Relaxed structures from a DFT study of C on Ga's site at the perfect screw dislocation in GaAs (F-43m)

They can include metastable forms and reference structures, such as a clean host or a free molecule. Learned potentials proposed many of the starting structures, and made any amorphous part.

The defect in the dipole's cell (As288CGa287, charge +1), relaxed in r2SCAN:
576
Lattice="21.2493 -19.6576 2.0034 20.655 19.6576 -2.0062 0 0 16.0337" pbc="T T T"
Ga 30.11 10.224 -0.976
As 27.781 9.448 -0.756
Ga 13.839 6.886 -0.671
As 13.846 9.341 -0.735
As 25.465 6.185 -0.566
Ga 16.159 10.177 -0.589
Ga 23.124 10.263 -0.568
Ga 25.432 13.554 -0.594
As 18.508 6.127 -0.503
Ga 20.818 6.969 -0.489
As 20.809 9.424 -0.528
As 16.158 12.634 -0.55
As 23.114 12.719 -0.505
Ga 18.467 13.477 -0.466
Ga 18.536 3.675 -0.363
As 18.437 15.931 -0.319
Ga 20.74 16.787 -0.295
Ga 40.745 0.408 0.019
As 20.667 19.235 -0.033
Ga 5.791 0.481 0.111
Ga 29.979 0.568 0.212
Ga 14.121 -2.958 0.381
As 5.689 2.922 0.386
Ga 35.992 3.612 0.418
As 33.682 2.738 0.582
Ga 8.004 3.693 0.623
As 11.853 -3.888 0.692
As 8.01 6.16 0.74
Ga 11.813 -6.304 0.771
As 30.404 -6.932 0.897
Ga 31.29 6.942 0.9
Ga 30.417 -9.407 0.957
As 10.339 9.392 1.003
As 31.294 9.4 0.979
As 9.461 -6.978 1.117
Ga 10.332 6.93 1.072
As 28.951 6.22 1.221
Ga 12.671 10.153 1.225
Ga 32.692 -6.122 1.286
As 12.725 2.782 1.333
Ga 28.97 3.792 1.309
Ga 26.618 10.272 1.289
As 15.015 6.095 1.381
Ga 24.299 7.002 1.447
As 17.325 9.38 1.433
As 24.295 9.456 1.42
As 26.617 12.735 1.362
Ga 14.995 13.443 1.444
Ga 7.04 -2.771 1.526
Ga 15.027 3.635 1.523
As 21.988 6.161 1.523
Ga 17.33 6.924 1.478
Ga 19.637 10.219 1.479
As 19.626 12.674 1.533
Ga 21.936 13.516 1.525
As 4.737 -3.643 1.584
As 32.628 -3.563 1.642
As 26.663 2.914 1.577
Ga 35.029 -2.895 1.683
As 10.711 -0.572 1.659
As 19.706 2.856 1.678
Ga 22.006 3.707 1.661
As 21.896 15.969 1.683
As 34.939 -0.459 1.871
Ga 12.944 0.366 1.917
Ga 26.584 0.454 1.903
As 17.499 -0.45 2.022
As 24.326 -0.385 1.968
Ga 2.289 0.44 2.002
Ga 19.789 0.409 1.966
Ga 37.258 0.394 1.993
As 6.958 -0.335 2.095
As 20.014 -16.799 2.288
Ga 22.319 -15.943 2.306
As 22.207 -3.686 2.291
Ga 17.568 -2.902 2.275
As 22.297 -13.485 2.445
As 19.929 -6.984 2.443
As 15.269 -3.754 2.403
Ga 24.502 -2.81 2.35
As 37.177 2.822 2.378
Ga 4.536 3.731 2.407
Ga 17.631 -12.741 2.487
Ga 24.611 -12.64 2.521
As 17.624 -10.284 2.541
Ga 19.938 -9.441 2.493
Ga 15.281 -6.209 2.539
Ga 22.239 -6.141 2.453
As 15.314 -13.584 2.583
As 24.625 -10.172 2.552
As 27.004 -6.825 2.626
Ga 10.611 -2.919 2.611
Ga 26.946 -9.307 2.688
As 9.175 3.011 2.725
Ga 32.475 3.609 2.719
Ga 12.968 -9.485 2.757
As 12.971 -7.034 2.772
As 29.785 -3.542 2.807
Ga 30.03 0.448 2.786
As 32.476 6.075 2.828
Ga 29.386 -6.022 2.907
Ga 30.114 10.241 3.034
Ga 9.075 0.605 3.068
As 11.523 6.104 3.146
As 33.938 -7.052 3.218
Ga 8.29 -6.106 3.186
As 30.164 2.871 3.237
Ga 11.524 3.636 3.234
Ga 13.839 6.917 3.347
Ga 27.784 7.001 3.269
As 13.833 9.381 3.283
As 27.786 9.456 3.265
As 8.313 -3.635 3.361
As 25.465 6.191 3.443
Ga 16.154 10.189 3.421
Ga 23.12 10.255 3.441
Ga 25.427 13.545 3.408
C 31.69 -2.981 3.473
As 18.5 6.117 3.506
Ga 20.811 6.962 3.518
As 20.805 9.417 3.481
As 16.147 12.646 3.464
As 23.111 12.71 3.502
Ga 18.459 13.485 3.546
As 36.257 -3.76 3.602
Ga 3.543 -2.835 3.649
As 16.213 2.815 3.587
Ga 18.523 3.662 3.647
Ga 25.482 3.74 3.562
Ga 38.55 -2.899 3.713
As 23.18 2.895 3.682
As 18.432 15.939 3.704
Ga 20.732 16.793 3.726
As 27.92 -0.378 3.842
As 38.469 -0.449 3.943
As 3.388 -0.395 3.99
As 20.956 -0.421 3.992
Ga 33.894 0.274 4.002
Ga 16.258 0.375 3.965
Ga 23.229 0.449 3.962
Ga 40.761 0.407 4
As 20.64 19.241 3.995
As 31.704 -0.923 4.075
As 13.933 -0.484 4.068
Ga 5.655 0.438 4.075
As 23.483 -16.769 4.286
Ga 18.835 -15.99 4.324
As 18.74 -3.725 4.292
Ga 21.039 -2.87 4.263
Ga 18.763 -6.18 4.441
As 25.8 -3.635 4.355
Ga 14.076 -2.929 4.388
As 5.71 2.908 4.396
Ga 35.96 3.586 4.447
As 18.807 -13.537 4.47
As 25.763 -13.472 4.531
Ga 21.12 -12.691 4.456
As 21.115 -10.235 4.497
Ga 23.431 -9.393 4.536
As 16.455 -7.026 4.528
As 23.429 -6.934 4.475
Ga 28.157 -2.806 4.452
Ga 14.144 -12.778 4.636
Ga 16.458 -9.482 4.563
Ga 25.745 -6.092 4.564
As 33.641 2.703 4.619
Ga 28.074 -12.656 4.704
As 14.146 -10.324 4.709
As 28.079 -10.201 4.716
As 11.743 -3.667 4.678
Ga 7.998 3.833 4.683
Ga 11.76 -6.153 4.772
As 7.989 6.256 4.763
As 30.424 -7.027 4.928
Ga 31.283 6.924 4.894
Ga 30.411 -9.47 4.973
As 10.344 9.398 5.025
As 31.29 9.387 4.977
As 9.452 -6.953 5.134
As 32.703 -3.81 5.103
Ga 10.339 6.941 5.087
Ga 32.736 -6.271 5.158
As 28.97 6.126 5.215
Ga 12.653 10.221 5.245
Ga 28.974 3.652 5.314
Ga 26.605 10.284 5.294
As 12.718 2.734 5.372
As 15.009 6.08 5.388
As 17.32 9.38 5.439
As 24.29 9.451 5.429
As 26.6 12.736 5.375
Ga 7.059 -2.813 5.501
Ga 15.023 3.613 5.54
As 21.981 6.162 5.531
Ga 17.324 6.921 5.487
Ga 24.293 6.996 5.454
Ga 19.635 10.22 5.486
As 19.626 12.677 5.539
Ga 14.976 13.457 5.459
Ga 21.94 13.521 5.531
As 4.743 -3.659 5.585
Ga 35.047 -2.934 5.558
As 26.649 2.912 5.567
Ga 9.039 0.554 5.674
As 19.704 2.856 5.682
Ga 22.004 3.71 5.662
As 21.909 15.976 5.69
Ga 26.752 0.473 5.828
As 35.14 -0.504 5.917
Ga 19.772 0.406 5.938
As 17.493 -0.458 5.968
As 6.831 -0.392 6.025
As 24.447 -0.382 5.965
Ga 2.281 0.439 6.05
Ga 37.388 0.376 6.008
Ga 12.846 0.326 6.131
As 20.012 -16.805 6.292
Ga 22.315 -15.957 6.309
As 22.247 -3.679 6.284
Ga 17.559 -2.907 6.266
Ga 24.567 -2.824 6.301
As 15.262 -3.764 6.382
As 37.195 2.805 6.38
Ga 4.532 3.728 6.39
As 22.289 -13.503 6.45
Ga 17.621 -12.75 6.499
Ga 24.6 -12.663 6.53
Ga 19.938 -9.442 6.502
As 19.935 -6.982 6.453
Ga 15.278 -6.218 6.532
Ga 22.249 -6.135 6.455
As 15.303 -13.602 6.605
As 17.623 -10.289 6.553
As 24.591 -10.208 6.559
As 26.903 -6.933 6.618
As 29.227 -3.68 6.65
Ga 12.962 -9.491 6.728
Ga 26.909 -9.39 6.692
As 12.961 -7.035 6.717
As 9.171 2.868 6.657
Ga 29.223 -6.134 6.834
Ga 10.606 -3.019 6.824
As 31.644 -0.617 6.845
Ga 32.425 3.623 6.767
As 32.461 6.089 6.837
Ga 30.108 10.224 7.037
Ga 31.547 -3.014 7.147
As 10.693 -0.593 7.083
Ga 8.268 -6.112 7.207
Ga 11.48 3.635 7.213
As 11.508 6.099 7.154
Ga 27.779 6.999 7.23
As 33.895 -6.96 7.253
As 30.12 2.856 7.321
Ga 13.831 6.91 7.342
As 13.829 9.374 7.273
As 27.78 9.449 7.25
As 8.269 -3.655 7.402
As 25.466 6.177 7.441
Ga 16.148 10.188 7.427
Ga 23.121 10.266 7.447
Ga 25.429 13.555 7.424
As 18.505 6.131 7.515
Ga 20.815 6.971 7.527
As 20.806 9.426 7.491
As 16.142 12.644 7.467
As 23.111 12.721 7.514
As 36.172 -3.752 7.595
As 16.235 2.824 7.602
Ga 25.48 3.723 7.578
Ga 18.454 13.481 7.551
Ga 38.488 -2.905 7.717
Ga 3.56 -2.827 7.654
As 23.174 2.888 7.679
Ga 18.533 3.678 7.652
As 18.413 15.934 7.697
Ga 20.722 16.785 7.724
Ga 33.783 0.306 7.836
As 27.787 -0.393 7.945
Ga 23.225 0.438 7.918
As 38.447 -0.461 8.014
As 3.487 -0.383 8.004
As 20.931 -0.418 7.976
Ga 16.419 0.385 7.966
Ga 40.732 0.402 8.039
As 20.659 19.234 7.984
As 14.182 -0.505 8.054
Ga 5.791 0.482 8.129
Ga 21.039 -2.867 8.244
As 23.475 -16.768 8.299
Ga 18.839 -15.99 8.33
As 18.733 -3.72 8.287
Ga 30.004 0.535 8.272
Ga 18.755 -6.176 8.444
As 25.702 -3.659 8.398
Ga 14.119 -2.957 8.394
As 5.689 2.922 8.403
Ga 35.979 3.601 8.437
As 18.808 -13.54 8.477
As 25.764 -13.474 8.543
Ga 21.119 -12.698 8.462
As 21.109 -10.243 8.506
Ga 23.421 -9.404 8.547
As 16.444 -7.018 8.534
As 23.413 -6.948 8.487
Ga 28.006 -2.806 8.517
Ga 14.13 -12.758 8.644
Ga 16.448 -9.477 8.57
Ga 25.727 -6.114 8.579
As 33.672 2.716 8.598
Ga 8.005 3.694 8.641
As 14.127 -10.294 8.715
As 28.075 -10.186 8.743
As 11.851 -3.887 8.707
Ga 28.071 -12.636 8.75
Ga 11.812 -6.303 8.786
As 8.009 6.161 8.758
As 30.405 -6.961 8.9
Ga 31.29 6.947 8.909
Ga 30.407 -9.424 8.974
As 10.334 9.399 9.024
As 31.295 9.405 8.991
As 9.461 -6.978 9.132
Ga 10.328 6.937 9.094
Ga 32.708 -6.149 9.238
As 28.943 6.246 9.22
Ga 12.66 10.184 9.246
As 32.692 -3.674 9.319
Ga 28.943 3.827 9.286
Ga 26.619 10.272 9.3
As 12.725 2.786 9.352
As 15.009 6.11 9.396
Ga 24.299 7.004 9.45
As 17.316 9.389 9.45
As 24.295 9.457 9.431
As 26.618 12.734 9.376
Ga 7.038 -2.77 9.546
Ga 15.024 3.646 9.538
As 21.988 6.16 9.534
Ga 17.326 6.932 9.495
Ga 19.631 10.224 9.496
Ga 14.973 13.454 9.464
Ga 21.928 13.517 9.543
As 4.735 -3.642 9.606
Ga 35.02 -2.929 9.614
As 26.653 2.914 9.578
As 19.615 12.679 9.551
As 10.711 -0.57 9.675
As 19.705 2.854 9.689
Ga 22.005 3.705 9.666
As 21.88 15.969 9.704
As 34.886 -0.485 9.905
Ga 12.944 0.368 9.934
Ga 26.592 0.452 9.877
As 17.495 -0.452 10.032
As 24.331 -0.393 9.979
Ga 2.284 0.437 10.02
Ga 19.784 0.407 9.969
Ga 37.214 0.376 10.015
As 6.958 -0.334 10.113
As 20.006 -16.807 10.304
Ga 22.31 -15.954 10.322
As 22.188 -3.692 10.295
Ga 17.568 -2.904 10.277
Ga 24.482 -2.831 10.32
As 15.269 -3.755 10.413
As 37.168 2.814 10.395
Ga 4.535 3.729 10.425
As 22.283 -13.5 10.46
Ga 17.625 -12.748 10.504
Ga 24.595 -12.664 10.537
Ga 19.933 -9.447 10.509
As 19.922 -6.99 10.458
Ga 22.229 -6.146 10.462
As 15.308 -13.592 10.599
As 17.62 -10.289 10.557
As 24.592 -10.205 10.568
As 26.909 -6.908 10.634
Ga 15.282 -6.209 10.552
As 29.277 -3.637 10.644
Ga 10.612 -2.918 10.627
Ga 26.904 -9.366 10.706
As 9.176 3.013 10.743
Ga 32.482 3.631 10.733
Ga 12.969 -9.483 10.769
As 12.972 -7.033 10.786
Ga 29.236 -6.108 10.839
As 32.479 6.095 10.84
Ga 30.028 0.596 10.921
Ga 30.116 10.244 11.048
Ga 9.076 0.606 11.085
As 33.909 -7.018 11.246
Ga 8.291 -6.106 11.201
As 30.13 3.001 11.238
As 11.522 6.111 11.165
Ga 11.524 3.64 11.254
Ga 27.782 7.01 11.279
As 13.822 9.4 11.307
As 27.786 9.463 11.28
As 8.315 -3.635 11.377
Ga 31.565 -2.931 11.424
As 25.461 6.206 11.45
Ga 13.835 6.931 11.365
Ga 16.147 10.198 11.441
Ga 25.428 13.541 11.423
As 18.501 6.117 11.519
Ga 20.813 6.961 11.531
As 20.806 9.416 11.494
Ga 23.121 10.253 11.455
As 16.133 12.656 11.484
As 23.111 12.708 11.516
As 36.195 -3.751 11.611
As 16.214 2.815 11.598
Ga 25.468 3.761 11.551
Ga 18.446 13.49 11.565
Ga 38.503 -2.903 11.727
Ga 3.533 -2.836 11.669
As 23.173 2.9 11.689
Ga 18.525 3.661 11.66
As 18.394 15.944 11.726
Ga 20.707 16.793 11.746
As 27.892 -0.324 11.861
As 38.452 -0.451 11.959
As 3.387 -0.396 12.007
As 20.94 -0.419 11.998
Ga 16.259 0.374 11.978
Ga 40.748 0.405 12.014
Ga 23.208 0.453 11.95
As 20.638 19.243 12.007
As 13.935 -0.484 12.084
Ga 5.655 0.438 12.092
Ga 33.903 0.37 12.055
As 23.481 -16.772 12.303
Ga 18.827 -15.998 12.339
As 18.722 -3.728 12.301
Ga 21.011 -2.867 12.258
As 31.672 -0.581 12.327
As 25.673 -3.639 12.395
Ga 14.08 -2.929 12.402
Ga 27.963 -2.752 12.425
As 5.71 2.908 12.414
As 18.802 -13.543 12.487
As 25.762 -13.474 12.548
Ga 21.115 -12.698 12.474
As 21.105 -10.241 12.516
As 16.455 -7.024 12.544
As 23.409 -6.942 12.494
Ga 18.762 -6.182 12.457
Ga 35.988 3.635 12.462
Ga 14.148 -12.766 12.65
Ga 16.459 -9.479 12.578
Ga 23.42 -9.402 12.556
Ga 25.72 -6.101 12.585
As 33.683 2.782 12.639
Ga 28.075 -12.657 12.723
As 14.148 -10.315 12.724
As 28.076 -10.203 12.733
As 11.746 -3.666 12.693
Ga 7.998 3.833 12.702
Ga 11.762 -6.152 12.787
As 7.989 6.258 12.782
As 30.408 -6.966 12.912
Ga 31.289 6.936 12.91
Ga 30.4 -9.424 12.976
As 10.339 9.419 13.033
As 31.292 9.396 12.995
As 9.454 -6.951 13.149
Ga 10.334 6.956 13.1
As 28.967 6.161 13.239
Ga 32.757 -6.289 13.258
Ga 28.957 3.698 13.341
Ga 12.656 10.206 13.301
Ga 26.608 10.279 13.314
As 32.77 -3.875 13.421
As 12.72 2.732 13.388
As 15.012 6.075 13.399
As 24.291 9.451 13.446
As 26.602 12.732 13.392
Ga 7.059 -2.815 13.516
As 21.983 6.162 13.546
Ga 17.326 6.918 13.501
Ga 24.295 6.996 13.472
As 17.323 9.378 13.451
Ga 19.637 10.218 13.5
Ga 14.972 13.453 13.493
Ga 21.941 13.519 13.545
As 4.743 -3.662 13.6
Ga 35.05 -2.952 13.64
As 26.623 2.974 13.571
Ga 15.026 3.609 13.553
As 19.628 12.676 13.55
Ga 9.04 0.551 13.69
As 19.705 2.856 13.698
Ga 22.006 3.711 13.677
As 21.908 15.975 13.698
Ga 26.673 0.554 13.783
As 35.143 -0.499 13.937
As 17.492 -0.458 13.984
As 6.832 -0.394 14.042
As 24.401 -0.362 13.968
Ga 19.77 0.407 13.954
Ga 37.387 0.384 14.028
Ga 12.849 0.324 14.149
Ga 2.281 0.44 14.065
As 20.009 -16.807 14.307
Ga 22.313 -15.958 14.325
As 22.168 -3.684 14.303
Ga 17.558 -2.906 14.284
Ga 24.442 -2.804 14.301
As 15.262 -3.762 14.4
As 37.202 2.816 14.394
Ga 4.533 3.732 14.408
As 22.289 -13.503 14.467
Ga 17.634 -12.733 14.517
Ga 24.6 -12.662 14.546
Ga 19.94 -9.437 14.522
As 19.931 -6.98 14.475
Ga 15.279 -6.216 14.549
Ga 22.243 -6.14 14.479
As 15.319 -13.568 14.621
As 17.627 -10.277 14.572
As 24.591 -10.206 14.577
As 26.901 -6.928 14.631
As 29.256 -3.662 14.598
Ga 12.965 -9.485 14.745
Ga 26.91 -9.39 14.708
As 12.962 -7.031 14.734
As 9.171 2.866 14.674
Ga 29.215 -6.125 14.849
Ga 10.61 -3.02 14.841
Ga 32.443 3.643 14.776
As 31.659 -0.573 14.912
As 32.464 6.104 14.856
As 10.695 -0.595 15.1
Ga 8.27 -6.114 15.224
Ga 11.48 3.634 15.226
As 11.509 6.097 15.163
As 33.896 -6.981 15.341
As 30.125 2.887 15.329
Ga 27.781 6.997 15.268
As 8.271 -3.657 15.417
Ga 31.537 -2.962 15.354
As 16.238 2.819 15.618
Ga 25.477 3.734 15.614
As 36.152 -3.753 15.677
Ga 3.56 -2.828 15.665
As 23.171 2.897 15.704
Ga 38.476 -2.903 15.766
As 27.713 -0.246 15.891
Ga 33.823 0.347 15.855
Ga 23.211 0.451 15.941
As 38.462 -0.453 16.026
As 3.487 -0.383 16.018
As 20.924 -0.414 16
Ga 16.423 0.382 15.986
Ga 27.733 -2.636 16.073
As 14.185 -0.507 16.073
As 23.476 -16.765 16.315
Ga 18.846 -15.984 16.349
As 18.722 -3.717 16.316
Ga 21.021 -2.86 16.287
As 25.595 -3.665 16.389
As 18.815 -13.533 16.495
Ga 21.125 -12.691 16.481
As 21.116 -10.236 16.525
As 23.426 -6.939 16.512
Ga 18.754 -6.174 16.467
As 25.768 -13.466 16.56
Ga 16.451 -9.472 16.589
Ga 23.429 -9.396 16.569
As 16.443 -7.015 16.554
Ga 25.752 -6.124 16.608
Ga 14.136 -12.748 16.663
As 14.129 -10.286 16.734
Ga 28.075 -12.627 16.769
As 28.085 -10.172 16.759
